Relaxed structures: amorphous Sn38Zn34In28 oxide

A learned potential made each cell by melting and quenching, and DFT then relaxed it at 0 K.

A cell of the glass, with its volume free (In12O62Sn15Zn14), relaxed in r2SCAN+rVV10:
103
Lattice="10.9834 0 0 0 10.9834 0 0 0 10.9834" pbc="T T T"
In 5.973 8.064 0.007
Zn 7.868 5.347 0.067
In 0.394 0.017 0.177
Sn 3.481 10.023 0.186
O 0.833 2.052 0.289
Zn 2.318 6.767 0.28
O 3.623 1.03 0.389
Sn 9.584 7.957 0.546
O 3.83 7.948 0.561
Sn 2.67 2.732 0.838
O 9.283 4.154 0.754
Zn 0.067 5.029 0.881
O 9.486 0.476 0.963
Zn 5.871 2.443 1.022
O 0.421 7.029 1.036
O 1.987 4.782 1.137
O 6.526 0.668 1.354
O 1.564 9.797 1.473
O 8.477 6.629 1.587
O 4.314 3.385 1.931
O 6.367 8.752 1.983
O 6.911 3.773 2.133
O 4.025 10.044 2.183
O 10.007 8.908 2.376
Zn 4.358 7.96 2.619
O 2.164 1.865 2.766
Sn 8.714 4.011 2.784
Sn 0.923 8.227 2.784
Zn 9.275 10.79 2.753
O 10.664 3.809 2.939
Zn 2.366 5.317 2.949
O 2.613 7.178 2.866
Zn 7.281 7.273 2.916
Sn 5.866 10.491 2.912
Zn 2.44 10.94 2.891
Zn 5.45 4.643 3.037
O 5.531 6.475 3.407
O 10.692 0.744 3.745
Zn 3.781 2.52 3.712
O 7.673 10.812 3.878
O 4.951 0.963 3.959
Sn 0.68 2.499 4.069
O 8.449 5.528 4.121
O 0.336 6.766 4.18
O 2.097 4.05 4.325
O 1.671 9.648 4.281
O 4.929 9.019 4.406
O 8.097 2.969 4.646
O 5.069 3.572 4.745
In 9.478 7.249 4.949
O 7.554 8.085 4.858
In 6.395 1.841 5.167
O 9.87 9.241 5.194
O 1.714 1.201 5.397
Sn 0.21 10.683 5.425
In 0.824 5.199 5.547
In 5.68 7.225 5.453
In 3.407 9.462 5.695
O 10.799 3.3 5.766
Sn 8.049 9.995 5.776
Sn 8.227 4.519 5.935
O 3.82 6.027 5.865
O 6.51 0.142 6.309
O 9.467 0.517 6.317
O 6.531 5.479 6.397
O 9.75 5.781 6.471
Sn 4.75 4.327 6.607
O 2.068 8.36 6.87
O 6.09 2.847 7.129
O 3.212 3.073 7.149
O 3.847 10.944 7.124
O 4.769 8.256 7.158
Sn 2.382 1.229 7.31
O 0.895 10.667 7.344
In 10.134 2.088 7.467
O 1.484 5.579 7.452
O 7.557 9.085 7.531
Sn 3.22 6.912 7.649
O 8.636 3.61 7.687
O 10.455 8.015 7.832
In 5.691 10.127 8.01
O 1.014 2.176 8.391
O 4.244 5.327 8.382
In 10.528 6.021 8.487
Sn 1.026 9.008 8.599
Sn 7.247 2.488 8.734
In 2.063 4.004 8.768
Zn 8.764 8.417 8.788
O 6.669 0.654 9.172
O 9.111 1.74 9.402
O 2.103 7.357 9.355
O 2.043 10.354 9.747
O 0.232 4.532 9.762
O 9.106 6.672 9.902
O 5.068 9.628 9.951
Zn 4.999 4.715 10.12
O 3.452 3.569 10.181
O 10.576 9.272 10.193
O 6.542 3.425 10.309
Zn 10.209 2.863 10.557
O 7.942 8.974 10.623
In 7.828 0.101 10.8
O 6.126 6.073 10.778

A cell of the glass, with its volume free (In10O58Sn15Zn13), relaxed in r2SCAN+rVV10:
96
Lattice="10.6272 0 0 0 10.6272 0 0 0 10.6272" pbc="T T T"
O 4.999 4.351 0.019
O 6.975 7.068 0.031
O 9.052 9.344 0.099
O 1.673 3.673 0.318
O 0.921 7.127 0.469
In 6.901 9.15 0.643
O 9.55 2.861 0.776
O 0.258 0.603 1.038
Zn 8.57 4.498 0.951
O 5.42 1.807 1.101
Zn 3.51 3.673 1.062
Sn 2.682 7.667 1.135
O 2.32 9.598 1.119
Zn 5.916 5.873 1.166
In 3.84 0.367 1.252
O 3.226 5.699 1.296
O 7.97 0.4 1.557
Sn 0.747 2.507 1.585
O 2.779 2.038 2.035
Zn 9.286 9.651 2.101
O 5.41 9.837 2.113
O 7.454 5.233 2.327
O 7.683 8.27 2.47
O 5.023 7.008 2.615
In 6.551 1.09 2.904
O 10.344 6.058 3.101
Zn 8.534 6.708 3.184
O 2.375 7.493 3.154
O 4.858 4.227 3.351
Sn 3.502 5.783 3.391
O 0.07 2.644 3.452
O 2.08 4.32 3.53
Sn 5.938 8.495 3.651
O 10.203 9.798 3.736
O 7.603 2.654 3.751
In 3.244 2.562 4.088
Sn 6.76 4.494 4.098
In 0.56 7.744 4.149
Zn 0.523 0.863 4.196
O 5.003 1.39 4.256
Sn 0.206 4.58 4.44
O 7.116 10.052 4.358
O 2.364 0.613 4.514
O 6.649 6.548 4.856
O 4.374 8.74 4.938
O 9.056 7.827 4.978
O 8.859 4.625 5.053
O 3.49 5.701 5.42
Sn 8.844 9.908 5.372
O 0.863 6.184 5.666
O 9.931 1.008 5.785
In 8.456 2.626 5.751
O 1.117 8.878 5.825
O 1.04 3.441 5.942
O 6.427 3.597 5.932
Sn 2.897 9.974 5.987
O 3.721 2.935 6.115
Sn 5.435 1.757 6.188
In 4.532 7.156 6.372
O 7.265 1.022 6.535
Sn 7.99 7.137 6.539
Sn 2.582 4.473 6.944
O 4.45 0.216 7.032
O 6.201 7.926 7.209
O 8.459 9.184 7.173
Sn 1.057 7.456 7.327
O 1.842 0.471 7.399
Sn 0.51 1.967 7.422
O 3.123 8.39 7.414
O 9.456 3.072 7.563
Zn 5.849 4.416 7.594
O 7.325 5.634 7.709
O 9.668 6.791 7.806
O 4.262 5.435 7.857
Zn 7.177 10.412 8.089
Zn 3.397 1.62 8.271
O 5.259 2.589 8.285
O 2.039 3.04 8.32
O 1.691 5.791 8.343
In 8.975 4.75 8.572
O 0.664 8.685 8.853
Zn 4.146 9.306 8.929
Zn 6.283 7.436 9.008
O 10.462 0.97 9.081
O 6.043 9.495 9.4
O 7.486 1.198 9.51
Zn 3.92 5.785 9.721
O 3.372 0.356 9.779
In 9.832 7.619 9.936
In 1.34 10.335 9.877
O 7.538 4.002 9.959
Sn 6.149 2.649 10.078
O 3.948 7.675 10.154
Zn 1.057 5.333 10.34
O 9.698 5.549 10.32
Sn 9.128 1.042 10.6

A cell of the glass, with its volume free (In10O59Sn15Zn14), relaxed in r2SCAN+rVV10:
98
Lattice="10.6994 0 0 0 10.6994 0 0 0 10.6994" pbc="T T T"
In 2.666 9.549 0.036
O 9.438 1.886 0.317
O 4.704 9.118 0.342
O 0.154 9.84 0.304
Sn 8.051 5.874 0.469
Sn 2.902 2.328 0.605
O 7.902 10.127 0.629
O 1.105 5.212 0.838
O 3.979 6.469 0.797
O 9.487 7.314 0.757
O 6.739 7.263 1.025
Zn 5.821 10.62 0.95
O 6.926 1.816 1.317
O 1.028 2.563 1.337
O 5.825 4.376 1.535
O 8.96 4.432 1.5
O 4.353 1.374 1.644
Sn 9.467 9.507 1.77
Zn 0.097 6.424 2.006
O 2.513 9.819 2.076
O 3.27 3.712 2.245
In 8.782 2.232 2.329
In 4.307 5.606 2.639
Zn 6.393 8.421 2.554
Sn 5.611 2.732 2.661
O 9.89 0.451 2.883
O 0.038 8.225 2.91
Sn 1.374 3.55 3.046
O 5.782 10.222 3.145
Zn 1.959 8.461 3.256
O 8.152 8.975 3.318
In 3.756 0.088 3.394
O 0.376 5.273 3.553
O 2.701 6.688 3.593
O 5.418 7.128 3.582
O 7.231 2.215 3.891
O 10.228 2.862 3.872
O 1.976 1.478 3.951
O 5.584 4.283 4.259
O 4.654 1.916 4.443
O 8.468 5.923 4.355
Zn 6.617 5.925 4.559
In 9.392 7.779 4.551
Sn 0.036 0.995 4.689
O 2.41 4.093 4.715
O 3.077 9.282 4.769
In 7.14 10.462 4.833
Zn 9.484 4.401 4.943
Sn 1.603 5.941 5.112
Zn 4.349 7.82 5.146
O 8.94 0.717 5.512
Sn 3.001 2.356 5.606
Sn 6.342 2.931 5.63
O 0.279 7.285 5.76
O 0.424 10.054 5.814
O 8.333 8.841 6.103
O 5.692 9.319 6.128
O 5.623 6.564 6.187
O 1.039 2.025 6.337
O 0.173 4.765 6.392
O 2.938 6.68 6.428
O 8.282 3.493 6.481
O 6.555 1.164 6.574
In 2.28 9.98 6.587
O 3.617 0.841 6.735
Sn 6.851 7.857 7.028
Zn 8.499 1.64 7.139
O 3.154 3.655 7.179
O 5.821 4.054 7.237
Zn 4.316 5.328 7.201
Zn 9.683 9.805 7.227
O 8.166 6.318 7.325
Sn 1.228 3.59 7.662
In 10.274 6.423 7.666
In 5.172 10.567 7.86
Zn 2.643 7.57 8.135
Sn 7.572 4.568 8.166
O 10.471 8.367 8.26
O 3.27 9.395 8.309
O 9.07 0.531 8.58
O 1.319 5.384 8.683
O 6.264 8.5 8.778
O 4.07 6.381 8.916
O 0.447 2.661 9.161
O 7.245 3.043 9.447
O 9.209 5.167 9.434
O 5.891 0.63 9.641
O 6.557 5.613 9.728
Zn 0.229 0.872 10.08
Sn 7.779 1.137 10.116
O 3.597 3.791 10.128
O 1.892 7.668 10.057
Zn 10.658 8.135 10.105
O 2.301 0.828 10.154
Sn 5.354 7.4 10.232
Zn 5.61 3.841 10.339
Sn 2.601 5.688 10.28
In 10.382 3.829 10.689
